Relaxed structures: amorphous Si25Te50S25

A learned potential made each cell by melting and quenching, and DFT then relaxed it at 0 K.

A cell of the glass, with its volume free (25 S, 25 Si and 50 Te atoms), relaxed in r2SCAN+rVV10:
100
Lattice="14.9956 0 0 0 14.9956 0 0 0 14.9956" pbc="T T T"
Te 1.713 1.629 0.046
Te 13.973 11.436 0.017
Te 3.463 5.602 0.227
Si 13.253 13.795 0.459
Te 6.781 12.52 0.764
Si 3.625 9.703 0.91
Te 10.798 14.065 0.915
Te 2.27 13.326 1.064
Te 6.612 2.583 1.249
Te 0.156 4.792 1.435
Te 12.97 2.276 1.829
Si 8.154 4.467 1.816
Te 10.458 7.365 2.013
Si 7.954 7.821 2.052
Te 14.824 14.952 2.083
Te 3.324 0.915 2.193
Te 3.842 7.588 2.216
Te 14.898 7.462 2.322
Te 10.352 11.716 2.301
S 6.966 6.018 2.69
Te 2.606 11.106 2.719
S 9.568 3.84 3.281
Te 3.675 3.699 3.375
Te 7.364 9.706 3.613
Te 8.776 0.317 3.682
Si 10.293 5.744 3.966
S 5.455 13.706 4.145
Te 12.153 9.992 4.308
Si 10.011 13.228 4.303
Te 12.532 2.413 4.534
Te 1.276 3.437 4.758
Te 0.857 7.968 4.831
Te 12.586 5.155 4.947
S 11.923 13.833 5.039
Si 7.302 14 5.214
Te 5.853 3.314 5.648
Si 7.212 8.174 5.63
S 14.979 12.195 5.643
Te 4.84 7.262 5.673
Si 12.851 12.001 5.657
S 8.635 12.382 5.72
Te 9.213 6.679 6.045
Si 4.668 14.075 6.115
Te 13.455 8.292 6.178
S 3.124 0.53 6.338
Te 3.799 11.848 6.817
Te 9.683 2.062 6.98
Si 4.053 2.309 7.141
S 6.49 14.64 7.081
Te 2.148 3.964 7.322
Si 14.641 12.132 7.75
S 12.539 11.801 7.764
Te 7.264 9.286 7.9
Te 7.497 3.403 8.035
Te 13.451 2.825 8.114
Si 5.218 7.823 8.076
S 0.385 13.933 8.606
Si 11.132 2.413 8.996
S 0.697 10.728 8.958
S 3.608 8.77 9.114
S 5.336 6.04 9.272
Te 4.005 12.768 9.387
Te 5.057 2.15 9.454
S 13.152 6.323 9.813
Si 1.53 12.543 9.758
Te 8.45 0.113 10.13
S 10.385 4.081 10.138
S 11.238 9.315 10.181
Te 14.178 1.523 10.44
Te 11.311 0.384 10.455
Si 3.932 7.131 10.453
Te 2.505 2.086 11.001
Si 12.078 4.949 11.101
Si 12.289 7.74 11.136
S 12.942 12.155 11.196
Te 1.768 6.236 11.355
Si 12.038 10.341 11.907
Te 9.212 12.719 12.099
Te 1.572 12.892 12.225
Si 7.776 1.097 12.308
S 7.056 3.143 12.338
S 4.942 7.544 12.285
S 11.121 6.405 12.358
S 13.54 8.891 12.429
Te 13.713 3.563 12.488
Te 5.358 11.092 12.504
Si 14.149 12.757 12.857
S 6.107 14.884 12.942
Si 3.072 7.196 13.275
Si 6.942 12.915 13.255
Te 3.661 2.873 13.398
S 13.52 14.702 13.52
Te 10.287 10.522 13.666
S 9.33 1.384 13.76
Te 1.933 9.285 14.069
Si 8.058 3.047 14.224
Te 13.38 5.809 14.628
Te 7.282 8.404 14.708
S 9.037 4.828 14.875
Si 5.698 10.389 14.917

A cell of the glass, with its volume free (25 S, 25 Si and 50 Te atoms), relaxed in r2SCAN+rVV10:
100
Lattice="15.002 0 0 0 15.002 0 0 0 15.002" pbc="T T T"
S 6.621 11.432 0.108
Te 13.875 2.939 0.515
Si 14.802 12.338 0.508
S 10.993 7.435 0.982
Si 6.289 13.354 0.976
Si 1.772 5.281 1.083
S 12.815 12.416 1.245
Te 10.125 3.625 1.356
S 8.068 14.396 1.537
S 0.749 11.341 2.149
Si 9.911 6.014 2.227
Te 14.592 5.429 2.335
Te 9.066 10.919 2.412
S 3.442 4.964 2.454
Te 13.866 0.97 2.617
Te 7.572 6.846 2.587
Te 1.538 0.956 3.028
Te 1.012 7.822 3.038
Si 13.781 11.512 2.957
Te 4.742 13.033 2.972
Te 4.868 0.802 3.137
S 4.633 8.386 3.153
Si 8.685 13.264 3.28
Si 3.239 6.779 3.592
Te 12.755 9.311 3.684
S 10.542 14.193 3.812
Te 9.26 2.806 3.858
S 11.047 6.208 4.048
Si 10.637 10.524 4.314
Te 13.847 13.101 4.915
Si 11.395 12.65 5.01
Si 10.742 4.356 5.128
Te 2.017 2.672 5.245
Si 5.344 8.249 5.183
Te 7.168 13.477 5.334
Te 7.758 7.353 5.423
Si 4.322 1.595 5.484
S 12.754 3.721 5.542
Te 1.611 10.1 5.501
S 5.832 3.074 5.905
Te 3.821 6.447 6.029
S 5.281 10.22 5.954
Te 9.274 9.84 6.338
Te 0.276 8.29 7.036
Te 8.886 14.594 7.155
S 4.483 0.461 7.289
Te 0.406 0.609 7.268
Te 9.54 4.544 7.337
Te 2.26 11.919 7.496
Te 10.647 12.485 7.454
Si 12.924 4.317 7.598
Te 13.123 9.784 7.786
Si 5.37 2.345 7.856
Te 0.414 4.579 8.025
Te 11.506 6.324 8.125
Si 5.638 9.84 8.053
Te 6.58 7.635 8.55
S 6.993 11.468 8.476
Si 14.638 2.311 8.918
S 12.526 2.686 8.938
Te 13.662 14.071 8.882
Te 3.866 3.925 9.114
S 7.003 2.146 9.196
Te 3.479 10.306 9.335
Te 14.149 10.87 10.088
S 9.519 10.388 10.305
Si 7.471 11.072 10.517
Si 5.737 3.212 10.584
S 0.337 1.844 10.902
Te 1.457 7.422 10.891
Te 14.532 5.469 11.134
Si 14.664 14.8 11.057
S 6.653 4.958 11.381
S 1.534 13.727 11.435
Te 10.974 13.022 11.618
Te 6.64 13.196 11.641
Te 12.835 9.096 11.713
Te 6.165 9.374 11.822
S 4.834 1.868 11.943
Si 10.787 10.503 12.065
Te 10.873 6.416 12.292
Te 3.35 6.394 12.589
Te 8.612 0.861 12.802
Te 9.886 3.452 12.796
Te 12.835 14.647 12.858
Si 7.651 4.504 13.239
Si 5.629 11.492 13.165
Si 1.412 12.781 13.317
Si 6.327 1.596 13.466
Te 13.308 5.906 13.591
Te 3.189 11.047 13.594
S 14.868 11.33 13.64
S 9.818 9.876 13.908
Si 9.874 7.729 14.182
Te 7.513 6.801 14.302
Te 1.448 3.275 14.545
S 6.451 3.398 14.627
Te 4.843 14.881 14.596
Te 2.287 7.477 14.927
S 0.956 14.078 14.973

A cell of the glass, with its volume free (25 S, 25 Si and 50 Te atoms), relaxed in r2SCAN+rVV10:
100
Lattice="14.9103 0 0 0 14.9103 0 0 0 14.9103" pbc="T T T"
S 5.638 9.736 0.037
Si 10.818 13.608 0.132
S 7.284 0.573 0.59
Te 11.859 0.95 0.614
S 11.202 6.263 0.561
Si 10.602 8.321 0.825
Si 3.298 7.295 1.075
Si 3.752 9.596 1.135
Si 3.185 0.317 1.171
S 8.456 4.152 1.343
Te 7.725 11.662 1.396
S 4.498 13.553 1.498
Te 0.581 2.567 1.77
Te 5.392 6.133 1.909
Te 12.444 9.674 1.878
Si 9.672 5.804 1.973
Si 5.806 0.218 2.102
Te 0.904 14.713 2.147
S 4.373 1.814 2.171
Te 8.552 8.026 2.218
Te 1.25 6.451 2.325
Te 9.908 13.014 2.404
Te 0.94 11.109 2.682
Si 8.932 3.461 3.306
S 9.696 1.484 3.423
Te 3.751 10.463 3.549
S 10.312 4.98 3.86
Te 12.781 7.873 3.987
S 6.618 14.605 4.025
Te 2.91 5.152 4.117
Te 13.1 13.384 4.405
S 7.224 3.217 4.57
Te 6.535 10.656 4.614
Si 7.984 1.216 4.685
Te 13.97 4.196 4.673
Te 14.319 10.962 4.964
Te 14.899 0.333 5.277
Te 10.775 11.005 5.628
Si 1.096 5.082 5.805
S 5.822 7.067 5.799
Te 10.702 8.27 5.776
Te 2.757 12.77 6.338
Te 11.718 2.374 6.479
Si 5.982 9.117 6.452
S 8.346 0.442 6.653
Te 0.192 7.201 6.765
Te 3.848 0.35 6.897
Te 12.878 5.25 7.068
S 1.649 3.547 7.215
S 5.229 3.987 7.317
S 4.074 9.414 7.41
Si 5.432 6.112 7.664
Te 13.641 0.39 7.759
Si 9.737 1.692 7.791
Te 10.6 12.401 8.045
Te 7.904 9.257 8.084
Si 3.975 11.416 8.177
Si 3.324 4.285 8.293
S 8.871 3.548 8.484
S 3.468 6.401 8.498
Te 0.292 12.897 8.53
Te 13.45 9.402 8.799
Te 6.147 12.484 8.769
Te 7.153 6.903 9.369
Te 4.468 14.65 9.48
Si 12.096 11.277 9.822
Te 10.429 0.402 9.88
Te 11.419 6.172 10.134
Te 2.447 11.146 10.186
Te 7.645 0.413 10.304
Si 7.943 2.896 10.285
Te 0.57 2.235 10.417
Te 3.229 3.031 10.53
S 6.192 4.118 10.564
Te 0.611 6.399 10.607
Si 13.338 7.686 10.665
Te 13.625 12.966 10.862
Te 4.533 9.509 11.241
S 10.586 10.556 11.171
Si 14.694 4.276 11.672
Te 12.19 4.016 11.809
S 8.89 3.422 12.159
Si 7.031 4.366 12.545
Te 5.807 13.011 12.8
Te 13.556 8.622 12.991
Si 11.541 10.127 13.034
Te 13.403 1.147 13.215
S 7.191 6.351 13.259
Si 4.627 10.825 13.373
S 9.322 13.607 13.503
Te 2.649 0.754 13.622
S 0.704 4.252 13.612
Te 3.349 6.674 13.551
S 5.665 3.558 13.944
S 9.833 9.281 13.986
Si 0.625 2.201 14.212
Te 12.67 12.078 14.232
Si 5.465 5.659 14.369
Te 2.314 10.959 14.454
Si 7.487 13.521 14.629

A cell of the glass, with its volume free (25 S, 25 Si and 50 Te atoms), relaxed in r2SCAN+rVV10:
100
Lattice="14.9763 0 0 0 14.9763 0 0 0 14.9763" pbc="T T T"
Te 2.297 6.235 0.078
Te 7.829 7.799 0.117
Te 0.759 11.454 0.061
Te 1.293 0.603 0.197
Te 12.599 13.438 0.218
Si 9.362 9.829 0.275
Te 4.669 1.184 1.385
Te 12.054 7.807 1.51
Te 10.095 4.844 1.595
Si 8.532 12.241 1.796
Te 2.521 8.172 2.014
Si 8.238 6.474 2.225
S 9.528 10.431 2.323
S 9.73 13.897 2.44
Te 12.055 1.867 2.562
Te 14.481 5.382 2.741
S 6.366 5.519 2.738
Te 6.959 1.74 2.801
S 6.711 12.765 2.815
Te 2.247 13.868 3.029
Te 14.397 13.73 3.219
Te 13.546 9.374 3.254
Si 0.432 7.658 3.405
Si 7.893 14.424 3.42
S 0.948 2.044 3.718
Si 10.888 3.794 3.764
Te 3.141 11.446 3.829
S 8.507 7.558 4.048
Si 13.988 1.141 4.052
Si 0.942 4.081 4.346
S 2.951 4.849 4.253
Si 6.665 6.593 4.559
S 9.158 3.524 5.01
S 5.07 7.911 5.139
Te 11.796 12.413 5.142
S 12.155 4.708 5.222
S 8.232 14.794 5.494
Te 9.535 10.976 5.741
Te 1.184 8.022 5.799
Si 2.208 5.741 6.056
S 6.339 11.875 6.3
Te 13.274 1.211 6.449
S 0.606 4.371 6.444
S 6.741 5.449 6.367
Si 10.407 4.519 6.466
Si 8.196 12.923 6.542
Te 2.774 11.509 6.603
Te 13.583 11.006 6.693
S 4.606 0.03 6.855
Si 5.233 6.849 6.992
Te 0.59 14.779 7.083
Te 9.912 6.847 7.306
Si 4.76 12.89 7.281
S 3.539 5.778 7.726
S 10.462 3.13 8.106
Si 14.372 12.861 8.213
Te 12.342 6.45 8.51
S 5.968 8.179 8.515
Te 8.968 13.825 8.752
Si 4.566 0.305 8.973
Si 11.712 4.191 9.495
S 12.805 13.607 9.485
Te 13.92 2.916 9.64
Te 10.573 9.787 9.638
Te 1.236 11.801 9.569
S 6.129 1.563 9.746
Te 4.878 12.895 9.77
S 0.682 6.082 9.942
S 2.709 8.752 9.911
Te 8.375 11.515 10.066
Te 2.651 1.405 10.223
Si 4.729 8.156 10.287
Te 8.159 6.065 10.582
Te 14.286 10.429 11.018
Si 14.77 4.628 11.25
Si 2.073 7.142 11.197
Si 13.417 12.763 11.369
Si 4.85 1.539 11.477
Te 4.319 6.03 11.56
Te 9.872 8.099 11.623
Si 11.125 3.881 11.759
Te 5.981 9.76 11.791
Te 8.829 0.737 11.93
S 14.869 14.136 12.137
Te 11.448 1.424 12.32
Te 1.582 3.645 12.735
S 5.19 14.774 12.724
Te 8.95 4.647 12.767
Te 12.913 5.399 12.8
Te 11.343 12.68 12.776
S 5.311 3.007 12.946
Te 0.817 7.773 13.306
Te 4.392 9.366 14.025
Si 5.86 1.273 14.122
Si 14.928 13.659 14.207
Te 11.716 9.535 14.322
Te 8.127 11.859 14.331
Te 14.563 2.665 14.388
Te 8.287 1.089 14.661
Te 3.519 11.786 14.946

A cell of the glass, with its volume free (25 S, 25 Si and 50 Te atoms), relaxed in r2SCAN+rVV10:
100
Lattice="14.98 0 0 0 14.98 0 0 0 14.98" pbc="T T T"
Te 10.711 10.225 0
S 7.777 3.323 0.236
S 10.754 14.785 0.425
Si 12.596 3.056 0.508
S 13.59 7.463 0.609
Te 3.649 12.241 0.765
S 4.598 7.032 0.882
Te 14.231 13.309 0.933
Si 12.874 9.454 0.982
Te 7.099 14.491 1.703
Te 14.296 1.658 1.794
S 7.512 10.51 1.842
Te 11.22 4.617 1.89
S 1.922 4.834 1.999
Si 2.965 6.696 2.248
Si 9.586 10.166 2.251
Te 1.432 8.672 2.374
S 4.921 3.273 2.823
Te 3.495 10.363 2.933
Si 7.726 12.366 2.902
S 12.972 10.033 3.067
Te 2.322 14.597 3.219
Te 9.837 7.862 3.31
Te 12.114 1.118 3.541
Si 3.251 4.333 3.627
Te 10.118 12.21 3.638
Te 8.322 2.986 3.865
S 3.785 6.328 4.197
Si 12.138 8.378 4.172
S 13.513 6.752 4.295
S 6.133 12.554 4.333
Te 1.128 12.397 4.392
Si 5.947 2.88 4.667
S 5.513 0.862 5.23
Si 3.348 0.743 5.259
Te 13.287 2.873 5.343
Te 9.455 1.147 5.532
Te 2.223 3.039 5.534
Si 6.461 11.374 6.077
S 12.1 8.898 6.247
Te 4.395 9.978 6.228
Te 14.334 13.655 6.173
Si 13.834 7.597 6.258
Te 0.968 8.949 6.318
S 8.202 10.148 6.307
S 10.602 4.837 6.428
Te 7.159 6.483 6.414
Te 5.371 4.421 6.616
Si 10.387 2.874 7.203
Te 3.433 14.236 7.309
S 13.85 5.947 7.596
Te 12.628 1.87 7.802
Si 9.029 5.481 7.783
S 6.715 12.553 7.85
Te 1.13 12.74 8.199
Si 7.763 10.749 8.341
Te 11.761 12.095 8.277
Si 4.541 9.788 8.745
Si 1.416 8.475 8.764
Te 4.46 2.04 8.91
Te 8.578 3.249 8.935
S 3.476 7.952 9.125
Si 0.169 6.513 9.23
S 1.404 4.755 9.283
S 6.547 9.301 9.37
Te 9.794 7.189 9.458
Te 9.749 10.867 9.824
Te 2.109 0.967 9.948
Te 13.034 9.067 9.934
Te 3.575 11.718 10.001
Te 12.257 14.07 10.118
Te 0.6 10.297 10.336
Te 4.936 4.364 10.397
Si 2.558 4.64 11.09
Te 13.784 6.784 11.289
Te 10.02 5.106 11.378
Te 6.309 12.537 11.82
Te 1.763 2.488 12.212
Te 12.754 12.206 12.199
Te 10.148 2.025 12.314
Te 1.386 13.631 12.423
S 6.467 2.033 12.538
Te 2.337 6.513 12.803
Te 8.852 12.972 12.876
S 13.443 0.93 13.045
Te 5.958 10.074 13.033
S 6.257 5.761 13.24
Te 10.387 7.026 13.436
Si 14.05 13.923 13.485
Si 8.155 1.745 13.817
Te 3.367 10.368 13.782
Si 6.182 3.701 13.852
S 13.397 4.476 14.054
Si 11.637 1.357 14.2
Si 4.321 5.75 14.18
Te 2.808 14.936 14.272
S 4.2 3.663 14.618
Te 14.658 10.77 14.749
Si 8.671 14.635 14.737
Si 12.13 5.983 14.934

A cell of the glass, with its volume free (25 S, 25 Si and 50 Te atoms), relaxed in r2SCAN+rVV10:
100
Lattice="14.9402 0 0 0 14.9402 0 0 0 14.9402" pbc="T T T"
S 7.852 2.896 0.031
S 7.545 14.228 0.041
Te 3.568 5.525 0.066
Te 0.919 14.752 0.131
Si 11.972 14.561 0.478
S 4.827 11.653 0.742
Te 7.869 9.313 0.874
Te 13.8 1.188 1.308
Te 3.917 2.868 1.268
Si 8.55 2.165 1.917
Si 8.423 14.762 1.926
Te 10.87 3.073 2.065
Te 2.44 8.852 2.091
Te 13.561 5.557 2.329
Si 3.646 6.626 2.32
Te 1.559 13.19 2.313
Te 10.57 13.469 2.28
Si 4.424 10.389 2.408
Te 10.945 6.411 2.488
Si 6.36 9.134 2.892
Te 11.336 9.132 2.874
Te 14.102 11.951 2.936
Te 2.126 4.904 3.37
Te 5.912 6.712 3.444
S 7.338 14.073 3.634
Te 3.788 0.768 3.847
Te 7.223 3.064 3.838
S 4.111 11.808 3.978
Si 6.22 0.818 4.396
Te 11.241 1.638 4.462
S 7.224 10.199 4.537
Te 0.174 8.243 4.733
Si 11.059 8.884 5.342
Si 5.37 10.853 5.399
Te 14.13 12.423 5.639
Te 9.222 7.192 5.784
S 10.504 10.917 5.763
Te 1.675 5.714 5.981
Te 2.724 14.068 6.222
Te 4.189 8.824 6.339
Te 9.859 3.081 6.39
Te 0.346 1.468 6.468
Te 1.69 9.946 6.549
Te 13.067 7.944 6.614
Te 13.771 4 6.712
Te 12.901 14.745 6.713
Te 6.553 0.93 6.87
S 6.117 12.151 6.922
Te 2.926 3.292 7.169
Si 5.015 13.973 7.329
Si 10.268 11.086 7.862
Si 9.158 7.803 8.194
Te 11.905 2.623 8.251
Te 9.487 13.433 8.324
S 8.722 9.835 8.665
Te 1.673 12.506 8.661
Te 0.038 5.545 9.125
S 10.869 6.864 9.118
Te 12.371 10.95 9.243
Si 1.535 3.504 9.272
S 6.247 3.629 9.342
S 7.627 6.763 9.258
S 4.912 14.203 9.45
Te 4.053 6.853 9.588
Te 0 1.538 9.682
S 5.012 10.674 9.805
Si 3.805 12.45 9.949
Te 1.093 9.414 10.227
Si 11.064 12.877 10.206
Si 9.327 6.139 10.397
Si 4.907 4.715 10.613
S 9.537 4.03 10.672
S 12.308 14.474 10.912
Si 7.513 3.426 11.079
Te 1.793 6.798 11.229
Te 2.968 3.303 11.324
S 12.893 7.771 11.492
Te 7.754 0.975 11.672
Si 4.884 10.83 11.911
S 9.996 12.514 12.037
S 3.482 12.462 12.061
S 9.294 7.243 12.236
Te 0.339 10.703 12.546
Te 14.291 1.927 12.554
Te 6.339 4.964 12.667
S 6.738 11.377 12.838
Si 11.431 13.894 12.774
Si 11.313 7.365 12.895
Te 4.396 8.741 13.217
Si 13.642 8.896 13.151
Te 0.477 4.152 13.745
S 10.758 0.599 13.936
S 11.751 5.498 13.861
Si 6.985 1.157 14.087
Te 4.455 1.262 14.073
Te 11.444 9.497 14.225
S 12.79 13.014 14.168
S 14.79 7.631 14.454
Si 5.965 10.277 14.494
Si 13.704 5.768 14.703
